Relaxed surfaces of LaThPd6S4Se4 (P2/m)

Miller indices refer to the conventional cell with roughly a = 6.9 Å, b = 6.9 Å, c = 6.9 Å, beta = 90.3°. A slab's termination, or an adsorbate's site, needn't be the most stable one. Unless it was free, the lattice is the bulk crystal's, which may come from another functional.

A (100) slab with O added as an adsorbate (4 La, 1 O, 24 Pd, 16 S, 16 Se and 4 Th atoms), relaxed in RPBE with the first 51 atoms held:
65
Lattice="7.0034 0 0 0 13.9648 0 0 0 29.6226" pbc="T T F"
La 0 13.94 7.157
Pd 3.502 0.079 7.69
Pd 3.502 7.017 7.925
Se 1.819 2.045 8.104
Se 5.185 2.045 8.104
Se 1.758 8.881 8.244
Se 5.246 8.881 8.244
S 1.833 12.362 8.436
S 5.171 12.362 8.436
Pd 0 3.847 8.493
S 1.736 5.5 8.552
S 5.267 5.5 8.552
Pd 0 10.731 8.554
Pd 1.685 0.271 10.005
Pd 5.318 0.271 10.005
Th 3.502 3.887 10.002
Th 3.502 10.477 10.02
Pd 1.624 7.246 10.197
Pd 5.38 7.246 10.197
S 1.774 2.045 11.599
S 5.23 2.045 11.599
Pd 0 3.67 11.712
Pd 0 10.692 11.748
S 1.744 9.016 11.781
S 5.259 9.016 11.781
Se 1.801 12.471 11.806
Se 5.202 12.471 11.806
Se 1.777 5.476 11.973
Se 5.227 5.476 11.973
Pd 3.502 2.116 13.287
La 0 0.466 13.462
Pd 3.502 9.099 13.453
La 0 7.433 13.661
Pd 3.502 12.765 13.669
Pd 3.502 5.783 13.835
Se 1.777 2.423 15.149
Se 5.227 2.423 15.149
Se 1.801 9.393 15.317
Se 5.202 9.393 15.317
S 1.744 12.847 15.342
S 5.259 12.847 15.342
Pd 0 4.229 15.41
Pd 0 11.172 15.375
S 1.774 5.855 15.523
S 5.23 5.855 15.523
Pd 1.624 0.653 16.926
Pd 5.38 0.653 16.926
Th 3.502 4.012 17.121
Pd 1.685 7.628 17.117
Pd 5.318 7.628 17.117
Th 3.502 11.387 17.103
S 1.702 9.564 18.485
Pd 6.907 11.163 18.538
S 1.702 2.406 18.552
S 5.251 2.386 18.576
Pd 6.967 4.069 18.56
S 5.143 9.466 18.705
Se 1.747 5.786 18.9
Se 5.233 5.838 18.915
Se 1.717 12.978 18.875
Se 5.204 13.033 18.897
Pd 3.452 0.865 19.2
Pd 3.32 9.195 20.142
La 0.293 7.985 20.43
O 1.868 8.599 21.523

A (100) slab (4 La, 24 Pd, 16 S, 16 Se and 4 Th atoms), relaxed in RPBE with the first 51 atoms held:
64
Lattice="7.0034 0 0 0 13.9648 0 0 0 29.6226" pbc="T T F"
La 0 13.94 7.157
Pd 3.502 0.079 7.69
Pd 3.502 7.017 7.925
Se 1.819 2.045 8.104
Se 5.185 2.045 8.104
Se 1.758 8.881 8.244
Se 5.246 8.881 8.244
S 1.833 12.362 8.436
S 5.171 12.362 8.436
Pd 0 3.847 8.493
S 1.736 5.5 8.552
S 5.267 5.5 8.552
Pd 0 10.731 8.554
Pd 1.685 0.271 10.005
Pd 5.318 0.271 10.005
Th 3.502 3.887 10.002
Th 3.502 10.477 10.02
Pd 1.624 7.246 10.197
Pd 5.38 7.246 10.197
S 1.774 2.045 11.599
S 5.23 2.045 11.599
Pd 0 3.67 11.712
Pd 0 10.692 11.748
S 1.744 9.016 11.781
S 5.259 9.016 11.781
Se 1.801 12.471 11.806
Se 5.202 12.471 11.806
Se 1.777 5.476 11.973
Se 5.227 5.476 11.973
Pd 3.502 2.116 13.287
La 0 0.466 13.462
Pd 3.502 9.099 13.453
La 0 7.433 13.661
Pd 3.502 12.765 13.669
Pd 3.502 5.783 13.835
Se 1.777 2.423 15.149
Se 5.227 2.423 15.149
Se 1.801 9.393 15.317
Se 5.202 9.393 15.317
S 1.744 12.847 15.342
S 5.259 12.847 15.342
Pd 0 4.229 15.41
Pd 0 11.172 15.375
S 1.774 5.855 15.523
S 5.23 5.855 15.523
Pd 1.624 0.653 16.926
Pd 5.38 0.653 16.926
Th 3.502 4.012 17.121
Pd 1.685 7.628 17.117
Pd 5.318 7.628 17.117
Th 3.502 11.387 17.103
Pd 6.996 11.228 18.543
S 1.722 2.421 18.561
S 5.282 2.417 18.564
Pd 7.002 4.083 18.622
S 1.708 9.542 18.596
S 5.285 9.541 18.602
Se 1.78 13.004 18.892
Se 5.222 13.011 18.893
Se 1.809 5.818 18.967
Se 5.194 5.819 18.966
Pd 3.497 0.914 19.209
La 0 7.867 19.948
Pd 3.491 9.187 20.008

A (100) slab with CO added as an adsorbate (1 C, 4 La, 1 O, 24 Pd, 16 S, 16 Se and 4 Th atoms), relaxed in RPBE with the first 51 atoms held:
66
Lattice="7.0034 0 0 0 13.9648 0 0 0 29.6226" pbc="T T F"
La 0 13.94 7.157
Pd 3.502 0.079 7.69
Pd 3.502 7.017 7.925
Se 1.819 2.045 8.104
Se 5.185 2.045 8.104
Se 1.758 8.881 8.244
Se 5.246 8.881 8.244
S 1.833 12.362 8.436
S 5.171 12.362 8.436
Pd 0 3.847 8.493
S 1.736 5.5 8.552
S 5.267 5.5 8.552
Pd 0 10.731 8.554
Pd 1.685 0.271 10.005
Pd 5.318 0.271 10.005
Th 3.502 3.887 10.002
Th 3.502 10.477 10.02
Pd 1.624 7.246 10.197
Pd 5.38 7.246 10.197
S 1.774 2.045 11.599
S 5.23 2.045 11.599
Pd 0 3.67 11.712
Pd 0 10.692 11.748
S 1.744 9.016 11.781
S 5.259 9.016 11.781
Se 1.801 12.471 11.806
Se 5.202 12.471 11.806
Se 1.777 5.476 11.973
Se 5.227 5.476 11.973
Pd 3.502 2.116 13.287
La 0 0.466 13.462
Pd 3.502 9.099 13.453
La 0 7.433 13.661
Pd 3.502 12.765 13.669
Pd 3.502 5.783 13.835
Se 1.777 2.423 15.149
Se 5.227 2.423 15.149
Se 1.801 9.393 15.317
Se 5.202 9.393 15.317
S 1.744 12.847 15.342
S 5.259 12.847 15.342
Pd 0 4.229 15.41
Pd 0 11.172 15.375
S 1.774 5.855 15.523
S 5.23 5.855 15.523
Pd 1.624 0.653 16.926
Pd 5.38 0.653 16.926
Th 3.502 4.012 17.121
Pd 1.685 7.628 17.117
Pd 5.318 7.628 17.117
Th 3.502 11.387 17.103
S 1.727 2.408 18.563
S 5.276 2.408 18.564
Pd 0 4.06 18.554
S 1.809 9.51 18.635
S 5.193 9.509 18.637
Pd 7.002 11.175 18.576
Se 1.758 5.821 18.938
Se 5.245 5.821 18.938
Se 1.759 12.981 18.882
Se 5.244 12.981 18.883
Pd 3.501 0.874 19.204
La 0.001 7.952 20.022
Pd 3.498 8.869 20.384
C 3.5 8.281 22.162
O 3.501 7.914 23.268

A (100) slab with CO added as an adsorbate (1 C, 4 La, 1 O, 24 Pd, 16 S, 16 Se and 4 Th atoms), relaxed in RPBE with the first 51 atoms held:
66
Lattice="7.0034 0 0 0 13.9648 0 0 0 29.6226" pbc="T T F"
La 0 13.94 7.157
Pd 3.502 0.079 7.69
Pd 3.502 7.017 7.925
Se 1.819 2.045 8.104
Se 5.185 2.045 8.104
Se 1.758 8.881 8.244
Se 5.246 8.881 8.244
S 1.833 12.362 8.436
S 5.171 12.362 8.436
Pd 0 3.847 8.493
S 1.736 5.5 8.552
S 5.267 5.5 8.552
Pd 0 10.731 8.554
Pd 1.685 0.271 10.005
Pd 5.318 0.271 10.005
Th 3.502 3.887 10.002
Th 3.502 10.477 10.02
Pd 1.624 7.246 10.197
Pd 5.38 7.246 10.197
S 1.774 2.045 11.599
S 5.23 2.045 11.599
Pd 0 3.67 11.712
Pd 0 10.692 11.748
S 1.744 9.016 11.781
S 5.259 9.016 11.781
Se 1.801 12.471 11.806
Se 5.202 12.471 11.806
Se 1.777 5.476 11.973
Se 5.227 5.476 11.973
Pd 3.502 2.116 13.287
La 0 0.466 13.462
Pd 3.502 9.099 13.453
La 0 7.433 13.661
Pd 3.502 12.765 13.669
Pd 3.502 5.783 13.835
Se 1.777 2.423 15.149
Se 5.227 2.423 15.149
Se 1.801 9.393 15.317
Se 5.202 9.393 15.317
S 1.744 12.847 15.342
S 5.259 12.847 15.342
Pd 0 4.229 15.41
Pd 0 11.172 15.375
S 1.774 5.855 15.523
S 5.23 5.855 15.523
Pd 1.624 0.653 16.926
Pd 5.38 0.653 16.926
Th 3.502 4.012 17.121
Pd 1.685 7.628 17.117
Pd 5.318 7.628 17.117
Th 3.502 11.387 17.103
S 1.73 2.409 18.564
S 5.283 2.411 18.561
Pd 0.007 4.065 18.558
S 5.223 9.521 18.6
Pd 0.012 11.182 18.58
S 1.814 9.498 18.667
Se 1.759 5.836 18.946
Se 5.243 5.815 18.93
Se 1.768 12.987 18.887
Se 5.247 12.979 18.881
Pd 3.51 0.88 19.204
La 6.958 7.941 20.054
Pd 3.545 8.917 20.359
C 4.359 8.315 21.93
O 5.27 7.934 22.582

A (100) slab (4 La, 24 Pd, 16 S, 16 Se and 4 Th atoms), relaxed in RPBE with the first 51 atoms held:
64
Lattice="7.0034 0 0 0 13.9648 0 0 0 29.6226" pbc="T T F"
La 0 13.94 7.157
Pd 3.502 0.079 7.69
Pd 3.502 7.017 7.925
Se 1.819 2.045 8.104
Se 5.185 2.045 8.104
Se 1.758 8.881 8.244
Se 5.246 8.881 8.244
S 1.833 12.362 8.436
S 5.171 12.362 8.436
Pd 0 3.847 8.493
S 1.736 5.5 8.552
S 5.267 5.5 8.552
Pd 0 10.731 8.554
Pd 1.685 0.271 10.005
Pd 5.318 0.271 10.005
Th 3.502 3.887 10.002
Th 3.502 10.477 10.02
Pd 1.624 7.246 10.197
Pd 5.38 7.246 10.197
S 1.774 2.045 11.599
S 5.23 2.045 11.599
Pd 0 3.67 11.712
Pd 0 10.692 11.748
S 1.744 9.016 11.781
S 5.259 9.016 11.781
Se 1.801 12.471 11.806
Se 5.202 12.471 11.806
Se 1.777 5.476 11.973
Se 5.227 5.476 11.973
Pd 3.502 2.116 13.287
La 0 0.466 13.462
Pd 3.502 9.099 13.453
La 0 7.433 13.661
Pd 3.502 12.765 13.669
Pd 3.502 5.783 13.835
Se 1.777 2.423 15.149
Se 5.227 2.423 15.149
Se 1.801 9.393 15.317
Se 5.202 9.393 15.317
S 1.744 12.847 15.342
S 5.259 12.847 15.342
Pd 0 4.229 15.41
Pd 0 11.172 15.375
S 1.774 5.855 15.523
S 5.23 5.855 15.523
Pd 1.624 0.653 16.926
Pd 5.38 0.653 16.926
Th 3.502 4.012 17.121
Pd 1.685 7.628 17.117
Pd 5.318 7.628 17.117
Th 3.502 11.387 17.103
S 1.74 2.398 18.573
S 5.263 2.398 18.573
Pd 0 4.049 18.64
Pd 0 11.135 18.58
S 1.83 9.499 18.688
S 5.173 9.499 18.688
Se 1.757 12.98 18.878
Se 5.247 12.98 18.878
Se 1.823 5.848 19.015
Se 5.181 5.848 19.015
Pd 3.502 0.875 19.195
Pd 3.502 7.816 19.436
La 0 7.91 19.965
